Relaxed structures: Fm-3m Au(111) on P63/mmc MoTe2(0001)

13 cells of Au(111) on 9 of MoTe2(0001), with [4-1-3] along [11-20]; the film is strained by +1.5% and +1.5% in the plane and −2.0% along its normal. The learned potential PET-MAD placed the film on the substrate, for up to three pairs of terminations. DFT then relaxed up to 6 Å on each side of the interface, with the rest of the substrate held and the rest of the film rigid, and the same atoms of each slab alone.

The interface (Au65Mo36Te72), relaxed in r2SCAN+rVV10:
173
Lattice="10.6375 0 0 -5.3187 9.2123 0 0 0 50.4" pbc="T T F"
Te 1.768 1.024 6.698
Te 5.314 1.024 6.698
Te 8.86 1.024 6.698
Te -0.005 4.094 6.698
Te 3.541 4.094 6.698
Te 7.087 4.094 6.698
Te -1.778 7.165 6.698
Te 1.768 7.165 6.698
Te 5.314 7.165 6.698
Mo -0.007 2.048 8.488
Mo 3.539 2.048 8.488
Mo 7.085 2.048 8.488
Mo -1.78 5.119 8.488
Mo 1.766 5.119 8.488
Mo 5.312 5.119 8.488
Mo -3.553 8.19 8.488
Mo -0.007 8.19 8.488
Mo 3.539 8.19 8.488
Te 1.767 1.024 10.282
Te 5.313 1.024 10.282
Te 8.859 1.024 10.282
Te -0.006 4.094 10.282
Te 3.54 4.094 10.282
Te 7.086 4.094 10.282
Te -1.779 7.165 10.282
Te 1.767 7.165 10.282
Te 5.313 7.165 10.282
Te 0 2.047 13.76
Te 3.546 2.047 13.76
Te 7.092 2.047 13.76
Te -1.773 5.118 13.76
Te 1.773 5.118 13.76
Te 5.319 5.118 13.76
Te -3.546 8.189 13.76
Te 0 8.189 13.76
Te 3.546 8.189 13.76
Mo 1.773 1.024 15.555
Mo 5.319 1.024 15.555
Mo 8.865 1.024 15.555
Mo 0 4.094 15.555
Mo 3.546 4.094 15.555
Mo 7.092 4.094 15.555
Mo -1.773 7.165 15.555
Mo 1.773 7.165 15.555
Mo 5.319 7.165 15.555
Te 0 2.047 17.35
Te 3.546 2.047 17.35
Te 7.092 2.047 17.35
Te -1.773 5.118 17.35
Te 1.773 5.118 17.35
Te 5.319 5.118 17.35
Te -3.546 8.189 17.35
Te 0 8.189 17.35
Te 3.546 8.189 17.35
Te 1.773 1.024 20.879
Te 5.319 1.024 20.879
Te 8.865 1.024 20.879
Te 0 4.094 20.879
Te 3.546 4.094 20.879
Te 7.092 4.094 20.879
Te -1.773 7.165 20.879
Te 1.773 7.165 20.879
Te 5.319 7.165 20.879
Mo 0 2.047 22.675
Mo 3.546 2.047 22.675
Mo 7.092 2.047 22.675
Mo -1.773 5.118 22.675
Mo 1.773 5.118 22.675
Mo 5.319 5.118 22.675
Mo -3.546 8.189 22.675
Mo 0 8.189 22.675
Mo 3.546 8.189 22.675
Te 1.773 1.024 24.47
Te 5.319 1.024 24.47
Te 8.865 1.024 24.47
Te 0 4.094 24.47
Te 3.546 4.094 24.47
Te 7.092 4.094 24.47
Te -1.773 7.165 24.47
Te 1.773 7.165 24.47
Te 5.319 7.165 24.47
Te 3.553 2.051 27.947
Te 0.027 8.191 27.95
Te 0.013 2.051 27.955
Te 7.112 2.066 27.951
Te -1.756 5.123 27.954
Te 1.782 5.125 27.956
Te 5.324 5.132 27.963
Te -3.532 8.182 27.963
Te 3.568 8.199 27.967
Mo 1.786 1.02 29.746
Mo 5.336 1.035 29.733
Mo 0.013 4.096 29.748
Mo 3.549 4.095 29.746
Mo 7.102 4.111 29.749
Mo -1.742 7.168 29.746
Mo 8.877 1.04 29.754
Mo 1.795 7.172 29.753
Mo 5.332 7.171 29.769
Te 3.559 2.034 31.513
Te 7.084 2.075 31.526
Te 1.781 5.106 31.549
Te 5.312 5.11 31.544
Te -3.499 8.189 31.54
Te 0.034 8.214 31.523
Te 0.013 2.046 31.551
Te -1.751 5.131 31.55
Te 3.553 8.214 31.555
Au 3.624 1.715 34.306
Au 6.537 2.362 34.316
Au 4.522 4.542 34.35
Au -2.566 8.095 34.34
Au 0.325 8.708 34.315
Au 8.519 0.198 34.377
Au 0.715 1.011 34.372
Au -1.274 3.094 34.387
Au 1.596 3.827 34.364
Au 7.351 5.247 34.388
Au -0.471 5.91 34.382
Au 2.415 6.594 34.403
Au 5.263 7.367 34.44
Au 4.039 0.039 36.647
Au 4.887 2.835 36.649
Au 6.88 0.703 36.663
Au 9.741 1.421 36.703
Au 2.009 2.152 36.676
Au 7.723 3.548 36.69
Au -0.04 4.264 36.707
Au 2.855 4.947 36.702
Au 5.706 5.681 36.714
Au -2.091 6.431 36.7
Au 0.764 7.097 36.694
Au 3.62 7.793 36.726
Au -4.14 8.559 36.708
Au 2.416 0.482 38.99
Au 5.279 1.19 38.99
Au 8.143 1.899 38.99
Au 0.37 2.608 38.99
Au 3.234 3.316 38.99
Au 6.098 4.025 38.99
Au -1.676 4.734 38.99
Au 1.188 5.442 38.99
Au 4.052 6.151 38.99
Au -3.721 6.859 38.99
Au -0.858 7.568 38.99
Au 2.006 8.277 38.99
Au 4.87 8.985 38.99
Au 8.557 0.244 41.308
Au 0.784 0.952 41.308
Au 3.647 1.661 41.308
Au 6.511 2.37 41.308
Au -1.262 3.078 41.308
Au 1.602 3.787 41.308
Au 4.466 4.496 41.308
Au 7.33 5.204 41.308
Au -0.444 5.913 41.308
Au 2.42 6.622 41.308
Au 5.284 7.33 41.308
Au -2.49 8.039 41.308
Au 0.374 8.748 41.308
Au 4.057 0.009 43.679
Au 6.921 0.717 43.679
Au 9.785 1.426 43.679
Au 2.011 2.135 43.679
Au 4.875 2.843 43.679
Au 7.739 3.552 43.679
Au -0.034 4.261 43.679
Au 2.83 4.969 43.679
Au 5.694 5.678 43.679
Au -2.08 6.387 43.679
Au 0.784 7.095 43.679
Au 3.648 7.804 43.679
Au -4.126 8.512 43.679

The strained slab of Fm-3m Au(111) alone (Au65), relaxed in r2SCAN+rVV10:
65
Lattice="10.6375 0 0 -5.3187 9.2123 0 0 0 22.4" pbc="T T F"
Au 8.547 0.27 6.557
Au 0.775 0.978 6.558
Au 3.637 1.687 6.558
Au 6.502 2.396 6.558
Au -1.271 3.104 6.559
Au 1.593 3.814 6.559
Au 4.458 4.521 6.558
Au 7.321 5.231 6.558
Au -0.452 5.94 6.558
Au 2.411 6.648 6.558
Au 5.273 7.357 6.558
Au -2.499 8.064 6.558
Au 0.365 8.774 6.558
Au 4.044 0.027 8.897
Au 6.907 0.736 8.897
Au 9.771 1.444 8.897
Au 1.998 2.153 8.897
Au 4.861 2.862 8.897
Au 7.725 3.571 8.897
Au -0.048 4.279 8.897
Au 2.817 4.988 8.897
Au 5.68 5.697 8.897
Au -2.093 6.405 8.897
Au 0.771 7.114 8.897
Au 3.634 7.823 8.897
Au -4.139 8.53 8.897
Au 2.408 0.499 11.2
Au 5.272 1.208 11.2
Au 8.136 1.917 11.2
Au 0.362 2.625 11.2
Au 3.226 3.334 11.2
Au 6.09 4.043 11.2
Au -1.683 4.751 11.2
Au 1.181 5.46 11.2
Au 4.045 6.168 11.2
Au -3.729 6.877 11.2
Au -0.865 7.586 11.2
Au 1.999 8.294 11.2
Au 4.863 9.003 11.2
Au 8.55 0.261 13.518
Au 0.776 0.97 13.518
Au 3.64 1.679 13.518
Au 6.504 2.387 13.518
Au -1.27 3.096 13.518
Au 1.594 3.805 13.518
Au 4.458 4.513 13.518
Au 7.322 5.222 13.518
Au -0.451 5.931 13.518
Au 2.413 6.639 13.518
Au 5.276 7.348 13.518
Au -2.497 8.056 13.518
Au 0.367 8.765 13.518
Au 4.05 0.026 15.889
Au 6.914 0.735 15.889
Au 9.777 1.444 15.889
Au 2.004 2.152 15.889
Au 4.868 2.861 15.889
Au 7.732 3.57 15.889
Au -0.042 4.278 15.889
Au 2.822 4.987 15.889
Au 5.686 5.696 15.889
Au -2.087 6.404 15.889
Au 0.777 7.113 15.889
Au 3.64 7.821 15.889
Au -4.133 8.53 15.889
